Relaxed structures from a DFT study of these cases:
- Al (Fm-3m)
- pseudomorphic Al on monolayer WSe2

They can include metastable forms and reference structures, such as a clean host or a free molecule. Learned potentials proposed many of the starting structures, and made any amorphous part.

Whole layers (AlSe2W), relaxed in r2SCAN+rVV10:
4
Lattice="3.2994 0 0 1.6497 2.8574 0 0 0 25.3" pbc="T T F"
Se 1.65 0.657 1.715
W 1.65 2.563 3.382
Se 1.65 0.665 5.066
Al 3.299 0.878 7.881

Whole layers (AlSe2W), relaxed in r2SCAN+rVV10:
4
Lattice="3.2994 0 0 1.6497 2.8574 0 0 0 25.3" pbc="T T F"
Se 1.443 1.309 1.796
W 3.093 0.357 3.467
Se 1.443 1.309 5.149
Al 1.444 1.311 7.892

Whole layers (AlSe2W), relaxed in PBEsol:
4
Lattice="3.2707 0 0 1.6354 2.8325 0 0 0 25.0799" pbc="T T F"
Se 1.635 0.472 1.691
W 1.635 2.361 3.371
Se 1.635 0.472 5.061
Al 1.635 0.472 7.786

Whole layers (AlSe2W), relaxed in rev-vdW-DF2:
4
Lattice="3.3045 0 0 1.6523 2.8618 0 0 0 25.3392" pbc="T T F"
Se 1.652 0.477 1.707
W 1.652 2.385 3.395
Se 1.652 0.477 5.093
Al 1.652 0.478 7.891

Whole layers (Al2Se2W), relaxed in r2SCAN+rVV10:
5
Lattice="3.2994 0 0 1.6497 2.8574 0 0 0 25.3" pbc="T T F"
Se 1.65 0.477 1.793
W 1.65 2.382 3.461
Se 1.65 0.477 5.147
Al 1.65 0.474 7.791
Al 1.65 2.378 9.718

Whole layers (Al2Se2W), relaxed in r2SCAN+rVV10:
5
Lattice="3.2994 0 0 1.6497 2.8574 0 0 0 25.3" pbc="T T F"
Se 1.65 0.575 1.842
W 1.65 2.482 3.508
Se 1.65 0.591 5.206
Al 3.299 0.992 7.745
Al 1.65 1.954 9.664

Whole layers (Al2Se2W), relaxed in r2SCAN+rVV10:
5
Lattice="3.2994 0 0 1.6497 2.8574 0 0 0 25.3" pbc="T T F"
Se 1.65 0.708 1.808
W 1.65 2.614 3.473
Se 1.65 0.722 5.166
Al 3.299 0.802 7.791
Al 3.299 2.7 9.726

Whole layers (Al2Se2W), relaxed in r2SCAN+rVV10:
5
Lattice="3.2994 0 0 1.6497 2.8574 0 0 0 25.3" pbc="T T F"
Se 1.156 0.843 1.844
W 4.456 2.748 3.512
Se 1.156 0.843 5.198
Al 1.152 0.841 7.847
Al 2.802 1.794 9.784

Whole layers (Al2Se2W), relaxed in r2SCAN+rVV10:
5
Lattice="3.2994 0 0 1.6497 2.8574 0 0 0 25.3" pbc="T T F"
Se 1.65 0.854 1.476
W 1.65 2.758 3.141
Se 1.65 0.854 4.81
Al 3.299 1.062 8.3
Al 1.65 0.112 10.458

Whole layers (Al2Se2W), relaxed in PBEsol:
5
Lattice="3.2707 0 0 1.6354 2.8325 0 0 0 25.0799" pbc="T T F"
Se 1.635 0.472 1.729
W 1.635 2.36 3.406
Se 1.635 0.472 5.101
Al 1.635 0.47 7.746
Al 1.635 2.359 9.731

Whole layers (Al2Se2W), relaxed in rev-vdW-DF2:
5
Lattice="3.3045 0 0 1.6523 2.8618 0 0 0 25.3392" pbc="T T F"
Se 1.652 0.476 1.749
W 1.652 2.384 3.434
Se 1.652 0.477 5.137
Al 1.652 0.476 7.84
Al 1.652 2.384 9.82

Whole layers (Al3Se2W), relaxed in r2SCAN+rVV10:
6
Lattice="3.2994 0 0 1.6497 2.8574 0 0 0 25.3" pbc="T T F"
Se 1.65 0.462 1.42
W 1.65 2.367 3.085
Se 1.65 0.462 4.756
Al 1.65 0.487 8.047
Al 1.65 2.393 10.134
Al 1.65 0.489 12.227

Whole layers (Al3Se2W), relaxed in r2SCAN+rVV10:
6
Lattice="3.2994 0 0 1.6497 2.8574 0 0 0 25.3" pbc="T T F"
Se 1.815 0.572 1.512
W 1.815 2.476 3.177
Se 1.815 0.572 4.849
Al 1.815 0.571 8.047
Al 3.465 1.523 10.132
Al 1.815 0.571 12.226

Whole layers (Al3Se2W), relaxed in r2SCAN+rVV10:
6
Lattice="3.2994 0 0 1.6497 2.8574 0 0 0 25.3" pbc="T T F"
Se 1.953 0.651 1.655
W 1.953 2.555 3.319
Se 1.953 0.651 4.997
Al 1.953 0.651 7.981
Al 3.602 1.603 10.057
Al 1.953 2.555 12.155

Whole layers (Al3Se2W), relaxed in r2SCAN+rVV10:
6
Lattice="3.2994 0 0 1.6497 2.8574 0 0 0 25.3" pbc="T T F"
Se 1.65 0.625 1.527
W 1.65 2.53 3.192
Se 1.65 0.625 4.862
Al 3.299 1.287 8.276
Al 1.65 0.342 10.367
Al 3.299 1.296 12.459

Whole layers (Al3Se2W), relaxed in r2SCAN+rVV10:
6
Lattice="3.2994 0 0 1.6497 2.8574 0 0 0 25.3" pbc="T T F"
Se 2.338 0.879 1.711
W 2.338 2.784 3.376
Se 2.338 0.879 5.049
Al 2.336 0.88 8.169
Al 2.336 2.785 10.25
Al 3.985 1.832 12.347

Whole layers (Al3Se2W), relaxed in r2SCAN+rVV10:
6
Lattice="3.2994 0 0 1.6497 2.8574 0 0 0 25.3" pbc="T T F"
Se 1.65 1.065 1.318
W 3.299 0.112 2.983
Se 1.65 1.065 4.652
Al 3.299 0.521 8.141
Al 1.65 1.465 10.239
Al 3.299 2.415 12.336

Whole layers (Al3Se2W), relaxed in r2SCAN+rVV10:
6
Lattice="3.2994 0 0 1.6497 2.8574 0 0 0 25.3" pbc="T T F"
Se 1.65 1.157 1.344
W 3.299 0.204 3.009
Se 1.65 1.157 4.679
Al 3.299 0.429 8.12
Al 1.65 1.373 10.212
Al 3.299 0.417 12.305

Whole layers (Al3Se2W), relaxed in r2SCAN+rVV10:
6
Lattice="3.2994 0 0 1.6497 2.8574 0 0 0 25.3" pbc="T T F"
Se 1.591 1.062 1.382
W 3.241 0.11 3.047
Se 1.591 1.063 4.717
Al 3.079 0.365 8.155
Al 1.434 1.309 10.248
Al 3.086 0.352 12.34

Whole layers (Al3Se2W), relaxed in r2SCAN+rVV10:
6
Lattice="3.2994 0 0 1.6497 2.8574 0 0 0 25.3" pbc="T T F"
Se 1.65 0.349 1.366
W 1.65 2.254 3.03
Se 1.65 0.35 4.7
Al 3.299 1.159 8.119
Al 1.65 0.209 10.211
Al 3.299 1.161 12.304

Whole layers (Al3Se2W), relaxed in r2SCAN+rVV10:
6
Lattice="3.2994 0 0 1.6497 2.8574 0 0 0 25.3" pbc="T T F"
Se 1.65 0.27 1.372
W 1.65 2.175 3.037
Se 1.65 0.271 4.707
Al 3.299 1.238 8.107
Al 1.65 0.288 10.206
Al 1.65 2.194 12.301

Whole layers (Al3Se2W), relaxed in r2SCAN+rVV10:
6
Lattice="3.2994 0 0 1.6497 2.8574 0 0 0 25.3" pbc="T T F"
Se 1.837 0.505 1.404
W 1.837 2.409 3.069
Se 1.837 0.505 4.739
Al 3.384 1.16 8.155
Al 1.738 0.213 10.245
Al 3.389 1.167 12.338

Whole layers (Al3Se2W), relaxed in PBEsol:
6
Lattice="3.2707 0 0 1.6354 2.8325 0 0 0 25.0799" pbc="T T F"
Se 1.799 0.563 1.591
W 1.799 2.451 3.264
Se 1.799 0.563 4.952
Al 1.8 0.57 7.845
Al 3.436 1.514 9.945
Al 1.8 2.458 12.067

Whole layers (Al3Se2W), relaxed in rev-vdW-DF2:
6
Lattice="3.3045 0 0 1.6523 2.8618 0 0 0 25.3392" pbc="T T F"
Se 1.82 0.576 1.541
W 1.82 2.484 3.222
Se 1.82 0.576 4.914
Al 1.816 0.568 8.001
Al 3.468 1.522 10.118
Al 1.816 2.476 12.252
